Relaxed point defects in Mo2Mn3CoN6 (R3m)

Each is one defect in a periodic cell, named by the atoms that it adds and removes. Nearby atoms may have rearranged, and its site needn't be the most stable one. Unless it was free, the lattice is the bulk crystal's, which may come from another functional.

One N vacancy (Co12Mn36Mo24N71, net moment 0.9 μB), relaxed in r2SCAN:
143
Lattice="0 1.7132 -15.7711 0 -11.75 15.7972 -8.7531 -16.7684 15.8103" pbc="T T T"
N -1.459 -4.193 -8.927
N 0 -1.683 -8.927
Mn 0 -3.359 -7.45
N -4.371 -7.505 -6.174
N -2.911 -5.004 -6.174
N 0 -4.989 -6.197
N -1.458 -2.487 -6.184
N 0 0.035 -6.158
Mn -2.908 -6.663 -4.976
Mn -1.453 -4.147 -5.002
Mn 0 -1.633 -5.001
N -2.892 -8.341 -3.851
N -1.436 -5.875 -3.851
N 0 -3.321 -3.872
Co -1.324 -7.516 -2.688
Co 0 0.031 -2.656
Co -5.842 -10.043 -2.614
Co -4.373 -7.514 -2.618
Co -2.911 -5.024 -2.627
Co 0 -4.99 -2.626
Co -1.457 -2.495 -2.635
N -5.83 -11.671 -1.222
N -4.377 -9.159 -1.223
N -1.439 -9.144 -1.244
N -2.923 -6.652 -1.235
N 0 -6.656 -1.23
N -1.458 -4.143 -1.233
N 0 -1.622 -1.245
Mo -2.914 -9.989 0.043
Mo 0 -9.987 0.047
Mo -1.46 -7.483 0.034
Mo 0 -4.975 0.04
Mo -4.375 -12.501 0.056
N -1.46 -9.157 1.344
N -2.919 -6.653 1.342
N 0 -6.654 1.342
N -1.459 -4.142 1.34
N 0 -1.63 1.33
N -7.293 -14.175 1.358
N -5.835 -11.672 1.355
N -2.915 -11.667 1.355
N -4.374 -9.162 1.35
Mn -5.837 -15.055 2.82
Mn -4.377 -12.547 2.816
Mn -1.459 -12.545 2.816
Mn -2.917 -10.036 2.807
Mn 0 -10.037 2.806
Mn -1.458 -7.528 2.798
Mn 0 -5.019 2.794
N 0 -3.401 4.248
N -7.294 -15.946 4.283
N -5.835 -13.439 4.278
N -2.918 -13.438 4.273
N -4.375 -10.929 4.268
N -1.459 -10.928 4.27
N -2.918 -8.42 4.264
N 0 -8.421 4.262
N -1.46 -5.912 4.252
Mo -7.293 -17.627 5.586
Mo -5.834 -15.118 5.583
Mo -2.918 -15.118 5.578
Mo -4.375 -12.609 5.574
Mo -1.46 -12.609 5.573
Mo -2.919 -10.099 5.57
Mo 0 -10.099 5.567
Mo -1.459 -7.589 5.562
Mo 0 -5.082 5.551
N -5.835 -18.455 6.878
N -7.293 -15.945 6.877
N -4.377 -15.946 6.876
N -5.83 -13.432 6.877
N -2.918 -13.437 6.865
N -4.376 -10.928 6.863
N -1.46 -10.926 6.864
N -2.923 -8.413 6.864
N 0 -8.419 6.855
Mn -1.458 -12.607 8.349
Mn 0 -10.103 8.346
Mn -1.454 -7.6 8.349
Mn -7.295 -17.626 8.362
Mn -4.365 -17.63 8.366
Mn -5.84 -15.122 8.366
Mn -2.916 -15.125 8.359
Mn -4.388 -12.612 8.353
Mn -2.913 -10.103 8.353
N -7.295 -19.256 9.626
N -5.802 -16.766 9.592
N -7.305 -14.255 9.634
N -4.382 -14.236 9.61
N -5.842 -11.736 9.61
N -2.951 -11.748 9.579
N -1.448 -9.237 9.621
Mn -7.3 -20.915 10.808
Mn -5.832 -18.396 10.803
Mn -7.275 -15.905 10.803
Mn -4.371 -15.893 10.812
Mn -5.845 -13.394 10.808
Mn -2.921 -13.378 10.79
Mn -4.382 -10.875 10.799
Mn -1.478 -10.887 10.79
Mn 0 -8.344 10.751
N -5.839 -20.094 11.937
N -7.315 -17.556 11.941
N -4.374 -17.582 11.935
N -5.861 -15.072 11.933
N -2.914 -15.076 11.924
N -4.379 -12.563 11.922
N -1.438 -12.537 11.928
N -7.317 -22.643 11.959
Co -7.429 -14.248 13.096
Co -7.296 -19.263 13.176
Co -5.84 -16.752 13.166
Co -4.38 -14.245 13.166
Co -2.913 -11.734 13.153
N -7.314 -15.876 14.54
N -7.295 -20.912 14.577
N -5.839 -18.399 14.567
N -4.376 -15.891 14.561
N -2.914 -13.381 14.554
Mo -7.293 -24.251 15.845
Mo -5.835 -21.746 15.848
Mo -7.295 -19.233 15.84
Mo -4.378 -19.233 15.84
Mo -5.839 -16.721 15.827
Mo -2.918 -16.727 15.835
Mo -1.458 -14.214 15.827
N -7.294 -20.911 17.15
N -5.838 -18.399 17.139
N -4.379 -15.894 17.134
Mn -7.295 -24.296 18.608
Mn -5.835 -21.788 18.606
Mn -7.294 -19.277 18.6
Mn -4.376 -19.279 18.6
Mn -2.919 -16.769 18.592
N -7.294 -22.681 20.063
N -5.835 -20.17 20.057
N -4.378 -17.661 20.052
Mo -7.294 -24.358 21.372
Mo -5.835 -21.85 21.362
Mo -4.378 -19.34 21.358
N -7.294 -22.675 22.655
Mn -5.837 -21.856 24.143
Mn -7.299 -24.368 24.159
